Relaxed structures from a DFT study of Ga on Hf's site next to interstitial H in HfZrO4 (Pc); polar orthorhombic phase, Hf and Zr in alternate (001) planes

They can include metastable forms, forms that only their symmetry keeps from distorting, and reference structures, such as a clean host or a free molecule. Many lattices were held, and may come from another functional. Learned potentials proposed many of the starting structures, and made any amorphous part.

A supercell with the defect (1 Ga, 1 H, 15 Hf, 64 O and 16 Zr atoms), relaxed in r2SCAN:
97
Lattice="10.5309 0 -0.0159 -0.0154 5.0511 10.1562 5.2654 -10.1022 -0.008" pbc="T T T"
Hf 5.444 -8.927 0.004
Hf 5.427 -3.888 0.002
Hf 2.829 -1.181 0.015
O 11.935 -5.248 1.197
O 9.281 -4.821 1.218
O 6.684 -0.191 1.235
O 6.661 -5.243 1.258
O 4.036 -4.862 1.287
O 1.42 -0.183 1.262
O 4.059 0.195 1.266
O 9.309 0.193 1.257
O 5.92 -7.941 1.836
O 11.22 -7.929 1.806
O 8.541 -7.208 1.784
O 13.84 -7.223 1.782
O 5.925 -2.876 1.808
O 11.217 -2.877 1.771
O 3.312 -2.166 1.831
O 8.563 -2.145 1.819
Zr 10.308 -6.197 2.439
Zr 7.703 -3.855 2.525
Zr 5.092 -1.177 2.548
Zr 10.371 -1.204 2.522
Zr 2.454 1.186 2.537
Zr 7.75 1.173 2.471
Zr 5.059 -6.236 2.586
Zr 12.987 -3.919 2.556
O 11.585 -5.155 3.668
O 6.451 -5.217 3.821
O 9.044 -4.872 3.796
O 1.202 -0.187 3.816
O 6.475 -0.06 3.812
O 3.827 0.186 3.83
O 9.085 0.227 3.815
O 3.789 -4.899 3.887
H 11.849 -6.923 4.186
O 9.839 -7.246 4.328
O 12.424 -2.853 4.342
O 7.14 -2.814 4.337
O 9.799 -2.189 4.347
O 7.18 -7.912 4.356
O 12.459 -7.655 4.403
O 15.09 -7.231 4.414
O 4.541 -2.18 4.367
Hf 10.706 -3.905 5.04
Hf 8.068 -6.228 5.063
Hf 5.426 -3.877 5.078
Hf 2.783 -1.191 5.07
Hf 8.074 -1.165 5.063
Hf 5.367 1.154 5.118
Hf 10.7 1.169 5.068
Ga 13.617 -6.233 5.307
O 12.051 -5.277 6.21
O 6.727 -5.236 6.34
O 9.354 -4.886 6.321
O 6.682 -0.188 6.321
O 11.951 -0.204 6.321
O 4.045 0.168 6.347
O 9.322 0.181 6.327
O 14.659 -4.879 6.379
O 5.962 -2.891 6.89
O 11.22 -2.928 6.888
O 3.322 -2.186 6.882
O 8.587 -2.172 6.87
O 5.941 2.135 6.906
O 0.702 2.152 6.901
O 3.342 2.86 6.863
O 8.617 2.875 6.982
Zr 15.688 -6.251 7.647
Zr 10.398 -6.245 7.583
Zr 7.755 -3.873 7.616
Zr 13.016 -3.909 7.565
Zr 5.106 -1.21 7.622
Zr 10.378 -1.205 7.597
Zr 2.473 1.177 7.615
Zr 7.737 1.177 7.619
O 11.764 -5.25 8.847
O 6.508 -5.231 8.907
O 9.134 -4.865 8.886
O 14.394 -4.858 8.896
O 6.479 -0.194 8.888
O 11.756 -0.195 8.858
O 3.851 0.186 8.903
O 9.124 0.182 8.871
O 7.159 -2.856 9.434
O 12.432 -2.874 9.425
O 4.537 -2.19 9.439
O 9.794 -2.184 9.443
O 1.901 2.201 9.421
O 4.538 2.86 9.433
O 7.166 2.17 9.461
O 9.815 2.874 9.472
Hf 10.7 -3.879 10.128
Hf 8.033 -1.157 10.13
Hf 13.321 -1.184 10.126
Hf 10.708 1.168 10.125
Hf 8.065 3.868 10.134

A supercell with the defect (1 Ga, 1 H, 15 Hf, 64 O and 16 Zr atoms), relaxed in HSE06:
97
Lattice="10.5309 0 -0.0159 -0.0154 5.0511 10.1562 5.2654 -10.1022 -0.008" pbc="T T T"
Hf 5.443 -8.922 0.015
Hf 13.333 -6.241 -0.021
Hf 5.427 -3.883 0.013
Hf 2.826 -1.186 0.026
Hf 8.079 -1.188 -0.012
O 11.946 -5.235 1.202
O 9.293 -4.833 1.223
O 6.699 -0.176 1.239
O 6.676 -5.225 1.263
O 4.047 -4.871 1.296
O 1.431 -0.168 1.269
O 4.072 0.184 1.273
O 9.319 0.185 1.267
O 5.934 -7.923 1.823
O 11.232 -7.912 1.792
O 8.554 -7.222 1.771
O 13.852 -7.238 1.771
O 5.939 -2.857 1.795
O 11.228 -2.859 1.758
O 3.323 -2.179 1.82
O 8.576 -2.159 1.806
Zr 10.304 -6.199 2.446
Zr 7.703 -3.849 2.535
Zr 10.367 -1.207 2.532
Zr 2.451 1.19 2.547
Zr 7.747 1.176 2.479
Zr 5.057 -6.237 2.594
Zr 12.984 -3.917 2.563
Zr 5.088 -1.178 2.557
O 11.566 -5.135 3.661
O 6.433 -5.201 3.821
O 9.025 -4.888 3.796
O 1.185 -0.173 3.818
O 6.456 -0.043 3.81
O 3.811 0.174 3.834
O 9.068 0.213 3.817
O 3.774 -4.911 3.889
H 11.841 -6.917 4.189
O 7.177 -7.901 4.342
O 9.84 -7.255 4.314
O 7.132 -2.801 4.323
O 12.417 -2.841 4.326
O 9.791 -2.202 4.331
O 12.458 -7.641 4.394
O 15.089 -7.244 4.396
O 4.534 -2.19 4.353
Hf 8.07 -6.234 5.075
Hf 5.426 -3.87 5.088
Hf 10.71 -3.901 5.05
Hf 2.783 -1.198 5.08
Hf 8.076 -1.171 5.076
Hf 5.364 1.157 5.131
Hf 10.701 1.174 5.079
Ga 13.625 -6.236 5.31
O 12.068 -5.262 6.214
O 6.743 -5.224 6.346
O 9.37 -4.901 6.328
O 6.696 -0.176 6.326
O 11.966 -0.193 6.329
O 9.339 0.165 6.333
O 14.675 -4.888 6.387
O 4.058 0.155 6.356
O 5.975 -2.874 6.879
O 11.235 -2.91 6.875
O 3.336 -2.204 6.87
O 8.601 -2.191 6.859
O 5.953 2.148 6.898
O 0.717 2.169 6.889
O 3.357 2.841 6.851
O 8.633 2.858 6.966
Zr 10.394 -6.254 7.597
Zr 7.753 -3.871 7.628
Zr 13.014 -3.91 7.572
Zr 5.103 -1.216 7.634
Zr 10.376 -1.211 7.608
Zr 2.469 1.177 7.625
Zr 7.735 1.182 7.627
Zr 15.685 -6.253 7.657
O 11.748 -5.238 8.847
O 6.492 -5.219 8.91
O 9.118 -4.877 8.891
O 14.379 -4.871 8.9
O 6.465 -0.184 8.891
O 11.74 -0.183 8.861
O 3.836 0.173 8.908
O 9.106 0.17 8.873
O 12.422 -2.863 9.409
O 7.148 -2.844 9.418
O 4.528 -2.201 9.427
O 9.785 -2.196 9.426
O 1.892 2.213 9.406
O 7.157 2.183 9.443
O 4.528 2.849 9.421
O 9.805 2.863 9.456
Hf 10.699 -3.873 10.136
Hf 8.03 -1.16 10.137
Hf 10.707 1.174 10.135

A supercell with the defect (1 Ga, 1 H, 15 Hf, 64 O and 16 Zr atoms), relaxed in PBEsol:
97
Lattice="10.5309 0 -0.0159 -0.0154 5.0511 10.1562 5.2654 -10.1022 -0.008" pbc="T T T"
Hf 5.443 -8.926 0.004
Hf 5.427 -3.888 0.001
Hf 2.83 -1.182 0.016
O 11.933 -5.247 1.205
O 9.278 -4.821 1.224
O 6.683 -0.191 1.244
O 6.659 -5.243 1.266
O 4.034 -4.862 1.293
O 1.418 -0.184 1.271
O 4.058 0.194 1.274
O 9.308 0.192 1.265
O 5.923 -7.938 1.834
O 11.223 -7.925 1.802
O 8.543 -7.213 1.78
O 13.844 -7.226 1.778
O 5.929 -2.873 1.805
O 11.22 -2.877 1.773
O 3.316 -2.172 1.83
O 8.567 -2.149 1.818
Zr 10.3 -6.198 2.436
Zr 7.699 -3.856 2.524
Zr 5.09 -1.175 2.548
Zr 10.368 -1.204 2.522
Zr 2.45 1.183 2.538
Zr 7.748 1.172 2.472
Zr 5.057 -6.234 2.584
Zr 12.984 -3.923 2.553
O 11.59 -5.173 3.676
O 6.454 -5.22 3.824
O 9.046 -4.869 3.798
O 1.201 -0.19 3.82
O 6.475 -0.058 3.817
O 3.825 0.186 3.832
O 9.083 0.226 3.818
O 3.793 -4.898 3.888
H 11.869 -6.876 4.145
O 9.831 -7.243 4.317
O 12.424 -2.861 4.336
O 7.139 -2.818 4.332
O 9.8 -2.188 4.343
O 7.179 -7.916 4.352
O 12.45 -7.651 4.388
O 15.092 -7.232 4.404
O 4.543 -2.178 4.363
Hf 10.706 -3.907 5.039
Hf 8.068 -6.229 5.062
Hf 5.426 -3.878 5.077
Hf 2.784 -1.194 5.068
Hf 8.074 -1.166 5.063
Hf 5.369 1.164 5.116
Hf 10.701 1.167 5.068
Ga 13.622 -6.242 5.312
O 12.045 -5.276 6.224
O 6.724 -5.237 6.348
O 9.35 -4.885 6.328
O 6.682 -0.187 6.329
O 11.951 -0.204 6.329
O 9.322 0.179 6.334
O 14.658 -4.878 6.39
O 4.045 0.169 6.352
O 5.965 -2.888 6.887
O 11.224 -2.924 6.884
O 3.326 -2.189 6.879
O 8.59 -2.176 6.869
O 5.946 2.141 6.903
O 0.705 2.156 6.898
O 3.347 2.856 6.86
O 8.623 2.867 6.986
Zr 10.395 -6.242 7.584
Zr 7.751 -3.874 7.615
Zr 13.012 -3.908 7.566
Zr 5.103 -1.207 7.617
Zr 10.375 -1.204 7.597
Zr 2.47 1.175 7.613
Zr 7.732 1.173 7.621
Zr 15.687 -6.25 7.651
O 11.761 -5.25 8.853
O 6.506 -5.232 8.913
O 9.13 -4.865 8.89
O 14.391 -4.857 8.901
O 6.476 -0.195 8.892
O 11.754 -0.196 8.862
O 3.849 0.186 8.905
O 9.122 0.182 8.875
O 7.158 -2.859 9.428
O 12.431 -2.876 9.418
O 4.537 -2.188 9.432
O 9.793 -2.182 9.437
O 1.901 2.199 9.416
O 4.539 2.862 9.428
O 7.167 2.167 9.457
O 9.816 2.876 9.47
Hf 10.7 -3.878 10.129
Hf 8.033 -1.158 10.128
Hf 13.322 -1.185 10.124
Hf 10.709 1.167 10.125
Hf 8.065 3.868 10.136

A supercell with the defect (1 Ga, 1 H, 15 Hf, 64 O and 16 Zr atoms), relaxed in RPBE:
97
Lattice="10.5309 0 -0.0159 -0.0154 5.0511 10.1562 5.2654 -10.1022 -0.008" pbc="T T T"
Hf 5.445 -8.929 -0.006
Hf 5.427 -3.889 -0.008
Hf 2.831 -1.182 0.005
O 11.921 -5.259 1.197
O 9.268 -4.81 1.216
O 6.668 -0.207 1.235
O 6.645 -5.259 1.256
O 4.022 -4.851 1.279
O 1.405 -0.197 1.26
O 4.044 0.207 1.264
O 9.296 0.203 1.252
O 11.209 -7.94 1.825
O 8.532 -7.197 1.806
O 13.83 -7.211 1.797
O 5.913 -2.891 1.831
O 11.206 -2.893 1.797
O 8.551 -2.133 1.841
O 5.909 -7.953 1.855
O 3.303 -2.156 1.852
Zr 10.31 -6.192 2.432
Zr 7.703 -3.861 2.511
Zr 12.989 -3.923 2.544
Zr 5.091 -1.173 2.539
Zr 10.367 -1.202 2.512
Zr 2.45 1.182 2.526
Zr 7.747 1.171 2.459
Zr 5.058 -6.23 2.573
O 11.622 -5.196 3.679
O 6.474 -5.239 3.811
O 9.068 -4.853 3.786
O 1.213 -0.204 3.807
O 6.489 -0.078 3.807
O 3.837 0.201 3.818
O 9.094 0.243 3.805
O 3.816 -4.872 3.87
H 11.873 -6.929 4.145
O 9.845 -7.228 4.339
O 12.46 -7.681 4.399
O 15.099 -7.21 4.423
O 12.444 -2.879 4.358
O 7.16 -2.841 4.351
O 4.564 -2.153 4.388
O 9.819 -2.168 4.365
O 1.927 2.167 4.38
Hf 10.708 -3.912 5.027
Hf 8.069 -6.227 5.05
Hf 5.428 -3.881 5.063
Hf 2.782 -1.19 5.059
Hf 8.071 -1.165 5.051
Hf 5.367 1.155 5.105
Hf 10.696 1.168 5.057
Ga 13.603 -6.233 5.305
O 12.023 -5.292 6.22
O 6.705 -5.251 6.336
O 9.332 -4.87 6.316
O 6.664 -0.201 6.318
O 11.93 -0.217 6.317
O 4.026 0.182 6.341
O 9.301 0.196 6.324
O 14.636 -4.861 6.375
O 5.948 -2.905 6.909
O 11.204 -2.941 6.907
O 3.304 -2.17 6.905
O 8.571 -2.16 6.891
O 0.684 2.141 6.921
O 5.93 2.126 6.922
O 3.328 2.875 6.885
O 8.599 2.886 7.013
Zr 10.396 -6.238 7.569
Zr 15.682 -6.243 7.635
Zr 7.75 -3.88 7.603
Zr 13.009 -3.908 7.561
Zr 5.1 -1.206 7.606
Zr 10.37 -1.203 7.584
Zr 2.466 1.173 7.602
Zr 7.73 1.167 7.613
O 11.773 -5.267 8.842
O 11.766 -0.214 8.849
O 6.519 -5.249 8.898
O 9.143 -4.851 8.875
O 14.404 -4.842 8.886
O 6.488 -0.211 8.878
O 3.861 0.202 8.89
O 9.135 0.196 8.864
O 7.18 -2.881 9.449
O 12.451 -2.897 9.441
O 1.922 2.176 9.438
O 4.56 2.882 9.448
O 4.556 -2.169 9.451
O 9.813 -2.163 9.458
O 7.187 2.144 9.481
O 9.837 2.898 9.491
Hf 10.698 -3.881 10.121
Hf 8.035 -1.16 10.123
Hf 13.323 -1.182 10.114
Hf 10.709 1.166 10.115
Hf 8.065 3.868 10.125
